Relaxed structures from a DFT study of one He atom in hydrogenated amorphous silicon carbide (SiC:H) with 42% H (modelled as Si40C44H60)

They can include metastable forms, forms that only their symmetry keeps from distorting, and reference structures, such as a clean host or a free molecule. Many lattices were held, and may come from another functional. Learned potentials proposed many of the starting structures, and made any amorphous part.

A cell of the film with one added He (44 C, 60 H, 1 He and 40 Si atoms), relaxed in r2SCAN+rVV10:
145
Lattice="11.3069 0.6532 0.2007 0.643 11.8084 0.0345 0.1989 0.0314 11.1319" pbc="T T T"
Si 8.935 5.261 0.35
C 3.989 2.85 0.404
H 11.127 6.175 0.542
H 3.049 10.386 0.487
H 3.593 1.856 0.617
C 10.322 12.18 0.555
H 1.625 6.103 0.694
Si 9.09 2.149 0.802
C 7.169 2.274 0.776
Si 5.681 5.443 0.941
H 5.397 6.91 0.936
Si 1.454 8.519 0.889
C 10.852 9.275 1.061
Si 6.559 0.583 1.238
C 10.323 6.095 1.284
H 1.539 4.362 1.419
C 7.436 5.131 1.618
H 5.539 10.264 1.654
H 5.212 0.716 1.814
Si 3.956 4.05 1.821
C 8.182 8.251 1.855
Si 10.068 7.827 2.042
Si 10.069 10.94 2.007
H 10.703 5.446 2.079
H 2.994 1.059 2.211
Si 7.5 3.355 2.292
C 2.187 4.484 2.291
C 9.295 2.82 2.53
C 8.222 11.421 2.539
H 10.087 3.564 2.628
C 2.147 8.511 2.616
H 2.069 5.485 2.705
Si 7.553 6.652 2.681
C 5.619 9.981 2.714
H 2.79 7.642 2.808
H 5.023 9.069 2.792
H 2.754 9.41 2.783
H 1.852 3.764 3.047
Si 7.493 9.737 3.011
C 3.437 1.099 3.21
H 9.383 2.09 3.336
H 0.447 6.219 3.276
Si 4.616 2.608 3.455
H 5.327 5.874 3.487
C 6.529 2.498 3.596
H 8.669 6.435 3.65
H 5.397 7.621 3.639
C 5.993 6.715 3.726
C 11 7.617 3.78
Si 0.726 8.549 3.807
C 10.903 10.684 3.76
Si 4.839 11.294 3.846
H 2.602 1.3 3.902
H 11.517 11.57 4.005
Si 7.087 0.748 4.065
He 0.205 1.36 4.312
H 8.062 4.901 4.559
H 3.79 10.57 4.632
H 3.282 5.602 4.787
C 8.037 9.652 4.913
H 0.931 4.198 4.968
C 6.14 11.931 4.993
H 9.281 1.323 5.171
C 4.502 3.203 5.217
H 1.302 8.692 5.174
Si 9.642 10.69 5.22
Si 6.399 3.356 5.252
C 8.456 0.626 5.358
C 7.467 4.853 5.487
Si 6.595 6.5 5.469
Si 10.395 7.178 5.608
H 1.509 2.742 5.741
C 1.482 3.834 5.847
Si 3.255 4.458 5.75
Si 8.281 8.032 5.841
Si 6.712 10.514 6.043
Si 4.879 1.53 6.072
H 9.473 3.34 6.128
H 2.603 0.741 6.305
H 11.472 7.901 6.331
H 5.627 9.514 6.295
H 5.477 6.576 6.445
C 6.535 2.146 6.639
Si 8.81 4.525 6.752
C 3.385 0.985 7.038
H 10.928 9.511 7.013
C 10.213 10.336 7
H 0.772 11.73 7.016
Si 7.774 0.855 7.108
H 3.624 5.057 7.055
C 10.169 5.814 7.068
H 11.099 2.521 7.287
Si 0.42 4.174 7.377
H 2.649 7.996 7.478
H 2.987 1.77 7.689
C 8.351 8.146 7.713
C 7.425 11.153 7.693
H 4.179 11.893 7.668
H 5.452 4.278 7.83
Si 11.051 11.662 8.016
Si 6.414 3.175 8.074
Si 8.744 9.861 8.135
C 11.099 3.16 8.173
H 7.377 7.917 8.159
H 11.5 8.426 8.238
H 6.528 6.264 8.326
C 8.059 4.008 8.384
H 3.19 10.604 8.499
H 0.548 2.068 8.641
Si 9.657 7.013 8.554
C 2.757 7.905 8.571
C 9.005 1.004 8.687
H 2.479 4.298 8.734
C 1.513 4.815 8.824
H 3.816 7.673 8.762
H 4.609 2.161 9.046
Si 9.453 2.918 9.058
C 11.215 7.895 9.16
Si 6.487 11.923 9.229
C 5.673 1.975 9.257
Si 7.296 5.475 9.313
Si 1.618 6.62 9.345
Si 2.369 9.637 9.255
C 11.875 10.792 9.428
H 5.146 11.292 9.351
H 1.026 4.367 9.71
H 5.021 4.897 9.882
C 9.136 9.777 9.975
C 8.624 6.536 10.134
Si 10.864 9.371 10.237
H 0.887 0.772 10.299
Si 9.188 11.644 10.317
C 5.98 4.735 10.397
H 3.615 3.275 10.681
H 6.717 8.545 10.694
Si 0.922 11.259 10.67
Si 5.935 2.881 10.832
C 9.803 3.57 10.815
C 7.375 11.573 10.804
H 10.899 3.678 10.888
Si 8.17 8.334 10.966
H 7.188 10.518 11.006
C 2.125 6.928 11.145
C 2.339 10.057 11.125
H 3.23 6.92 11.157

A cell of the film with one added He (44 C, 60 H, 1 He and 40 Si atoms), relaxed in r2SCAN+rVV10:
145
Lattice="11.3069 0.6532 0.2007 0.643 11.8084 0.0345 0.1989 0.0314 11.1319" pbc="T T T"
Si 8.932 5.257 0.34
C 3.987 2.847 0.393
H 11.124 6.169 0.534
H 3.049 10.372 0.465
C 10.32 12.176 0.543
H 3.592 1.852 0.605
H 1.619 6.094 0.687
Si 9.089 2.145 0.792
C 7.168 2.272 0.766
Si 5.677 5.44 0.935
H 5.393 6.907 0.932
Si 1.449 8.511 0.876
C 10.848 9.272 1.05
Si 6.556 0.581 1.228
C 10.32 6.09 1.275
H 1.535 4.356 1.408
C 7.434 5.128 1.609
H 5.54 10.263 1.642
H 5.211 0.715 1.808
Si 3.952 4.046 1.812
C 8.184 8.246 1.851
Si 10.067 7.824 2.034
Si 10.067 10.937 1.996
H 10.699 5.442 2.071
H 2.998 1.05 2.19
Si 7.499 3.351 2.283
C 2.182 4.477 2.28
C 9.297 2.817 2.521
C 8.22 11.418 2.528
H 10.085 3.566 2.612
C 2.144 8.507 2.603
H 2.063 5.478 2.694
Si 7.552 6.647 2.675
C 5.618 9.977 2.701
H 2.787 7.638 2.797
H 5.022 9.065 2.776
H 2.752 9.406 2.766
H 1.847 3.757 3.035
Si 7.492 9.733 3.001
C 3.43 1.092 3.194
H 9.395 2.092 3.33
H 0.449 6.22 3.268
Si 4.61 2.601 3.443
H 5.323 5.873 3.478
C 6.524 2.496 3.585
H 8.667 6.428 3.644
H 5.396 7.621 3.626
C 5.99 6.713 3.716
C 11 7.616 3.77
Si 0.725 8.55 3.797
C 10.903 10.685 3.751
Si 4.835 11.29 3.833
H 2.584 1.292 3.876
H 11.513 11.575 3.995
Si 7.085 0.747 4.054
H 8.05 4.899 4.551
H 3.789 10.564 4.621
H 3.273 5.592 4.777
C 8.036 9.649 4.901
H 0.917 4.226 4.954
C 6.137 11.93 4.978
H 9.278 1.321 5.164
C 4.493 3.194 5.205
Si 6.39 3.352 5.242
H 1.302 8.69 5.163
Si 9.639 10.688 5.209
C 8.452 0.624 5.349
C 7.456 4.851 5.479
Si 6.589 6.5 5.46
Si 10.392 7.176 5.597
H 1.466 2.738 5.687
Si 3.241 4.443 5.735
C 1.462 3.828 5.822
Si 8.278 8.029 5.829
Si 6.708 10.512 6.026
Si 4.873 1.524 6.06
H 9.463 3.338 6.115
H 2.595 0.743 6.288
H 11.47 7.896 6.322
H 5.62 9.511 6.255
H 5.471 6.581 6.436
C 6.527 2.143 6.629
Si 8.801 4.523 6.741
C 3.377 0.977 7.023
H 3.605 5.039 7.043
H 10.917 9.505 7.005
C 10.204 10.331 6.991
H 0.763 11.724 7.003
Si 7.766 0.851 7.098
C 10.161 5.81 7.056
H 11.085 2.511 7.273
Si 0.408 4.164 7.36
H 2.617 7.972 7.46
H 4.167 11.882 7.648
H 2.982 1.761 7.679
C 8.347 8.141 7.702
C 7.412 11.149 7.683
H 5.447 4.281 7.816
Si 11.043 11.657 8.005
Si 6.409 3.177 8.061
H 7.377 7.9 8.144
Si 8.734 9.857 8.126
C 11.089 3.151 8.159
H 11.491 8.417 8.229
H 6.521 6.264 8.32
C 8.054 4.008 8.374
Si 9.649 7.008 8.543
H 3.19 10.577 8.479
H 0.539 2.059 8.626
C 2.732 7.884 8.553
C 8.997 0.999 8.677
H 2.468 4.29 8.721
H 3.785 7.633 8.738
He 5.499 8.978 8.681
C 1.499 4.802 8.811
H 4.608 2.165 9.038
Si 9.445 2.914 9.047
C 5.673 1.982 9.247
C 11.201 7.888 9.151
Si 2.36 9.62 9.238
Si 6.479 11.932 9.22
Si 7.291 5.473 9.305
Si 1.598 6.606 9.336
H 5.128 11.33 9.347
C 11.868 10.784 9.415
H 1.012 4.347 9.694
H 5.016 4.894 9.876
C 9.127 9.774 9.967
C 8.619 6.532 10.125
Si 10.855 9.366 10.227
H 0.887 0.763 10.284
Si 9.181 11.641 10.307
C 5.976 4.735 10.391
H 3.614 3.272 10.67
H 6.716 8.539 10.718
Si 0.92 11.251 10.655
Si 5.934 2.881 10.824
C 9.799 3.567 10.803
C 7.367 11.573 10.793
H 10.895 3.675 10.874
Si 8.169 8.329 10.965
H 7.178 10.518 10.992
C 2.115 6.917 11.134
H 3.221 6.908 11.139
C 2.337 10.045 11.107

A cell of the film with one added He (44 C, 60 H, 1 He and 40 Si atoms), relaxed in r2SCAN+rVV10:
145
Lattice="11.3069 0.6532 0.2007 0.643 11.8084 0.0345 0.1989 0.0314 11.1319" pbc="T T T"
C 3.997 2.852 0.416
Si 8.943 5.263 0.363
H 3.055 10.389 0.502
H 3.6 1.857 0.628
H 11.133 6.179 0.553
C 10.328 12.183 0.568
H 1.635 6.104 0.707
Si 9.098 2.15 0.816
C 7.177 2.275 0.789
Si 1.46 8.521 0.903
Si 5.689 5.443 0.956
H 5.407 6.911 0.951
C 10.857 9.278 1.074
Si 6.565 0.585 1.251
C 10.331 6.098 1.297
H 1.548 4.359 1.419
C 7.445 5.131 1.631
H 5.542 10.264 1.671
H 5.217 0.718 1.826
Si 3.962 4.051 1.834
C 8.188 8.252 1.869
Si 10.073 10.943 2.019
H 10.713 5.45 2.092
Si 10.074 7.831 2.054
H 3.01 1.055 2.214
Si 7.508 3.355 2.306
C 2.189 4.48 2.295
C 9.306 2.823 2.544
H 10.094 3.572 2.634
C 2.152 8.514 2.632
C 8.227 11.422 2.552
H 2.066 5.479 2.711
Si 7.564 6.651 2.695
C 5.623 9.981 2.731
H 2.791 7.642 2.825
H 5.027 9.069 2.809
H 2.762 9.41 2.796
H 1.852 3.757 3.047
Si 7.498 9.738 3.024
C 3.441 1.099 3.218
H 0.456 6.23 3.287
H 9.405 2.098 3.353
Si 4.622 2.607 3.467
H 5.335 5.879 3.499
C 6.535 2.499 3.608
H 5.42 7.626 3.65
H 8.683 6.434 3.661
C 6.006 6.715 3.739
C 11.006 7.624 3.792
Si 0.727 8.559 3.819
C 10.908 10.694 3.77
H 2.595 1.3 3.899
Si 4.843 11.297 3.861
H 11.518 11.583 4.015
Si 7.094 0.75 4.078
H 8.074 4.894 4.569
H 3.792 10.581 4.648
H 3.278 5.574 4.764
C 8.045 9.653 4.926
H 0.926 4.224 4.977
C 6.146 11.932 5.006
H 9.29 1.324 5.182
C 4.507 3.198 5.229
H 1.287 8.708 5.19
Si 9.649 10.694 5.232
Si 6.405 3.355 5.265
He 3.708 8.051 5.331
C 8.463 0.63 5.371
C 7.479 4.849 5.497
Si 6.61 6.497 5.481
Si 10.405 7.181 5.621
H 1.479 2.74 5.714
Si 3.252 4.449 5.746
C 1.475 3.831 5.845
Si 8.291 8.034 5.854
Si 4.886 1.528 6.085
H 9.484 3.339 6.146
Si 6.721 10.516 6.057
H 2.609 0.745 6.317
H 11.487 7.897 6.343
H 5.638 9.516 6.317
H 5.497 6.565 6.462
C 6.541 2.148 6.653
Si 8.818 4.524 6.765
H 3.616 5.072 7.042
H 10.935 9.513 7.024
C 10.22 10.338 7.013
H 0.778 11.731 7.028
Si 7.782 0.858 7.121
C 3.39 0.985 7.051
C 10.176 5.815 7.081
H 11.111 2.518 7.308
Si 0.426 4.173 7.386
H 2.633 8.006 7.491
H 2.993 1.772 7.702
C 8.358 8.148 7.727
C 7.433 11.156 7.706
H 4.181 11.893 7.681
H 5.455 4.28 7.842
Si 11.058 11.664 8.029
Si 6.42 3.178 8.087
Si 8.751 9.863 8.148
C 11.107 3.162 8.19
H 7.384 7.919 8.171
H 6.535 6.267 8.341
H 11.507 8.428 8.251
C 8.065 4.011 8.397
H 3.196 10.607 8.515
Si 9.664 7.014 8.567
C 2.759 7.911 8.581
C 9.012 1.006 8.7
H 0.554 2.075 8.664
H 2.494 4.307 8.733
C 1.525 4.818 8.829
H 3.821 7.678 8.755
H 4.616 2.163 9.061
Si 9.459 2.92 9.072
C 11.221 7.897 9.173
Si 6.494 11.925 9.241
C 5.681 1.978 9.271
Si 7.304 5.477 9.327
Si 2.375 9.64 9.27
Si 1.625 6.623 9.357
C 11.881 10.795 9.442
H 5.153 11.295 9.362
H 1.044 4.364 9.715
H 5.029 4.899 9.897
C 9.142 9.779 9.988
C 8.632 6.538 10.147
H 0.894 0.774 10.315
Si 10.87 9.373 10.25
Si 9.194 11.646 10.33
C 5.988 4.737 10.412
H 3.624 3.278 10.694
H 6.724 8.547 10.706
Si 0.928 11.261 10.684
Si 5.943 2.883 10.847
C 9.81 3.573 10.828
C 7.381 11.575 10.817
H 10.906 3.681 10.9
Si 8.177 8.335 10.979
H 7.194 10.521 11.019
C 2.345 10.06 11.14
C 2.132 6.93 11.158
H 3.238 6.925 11.167
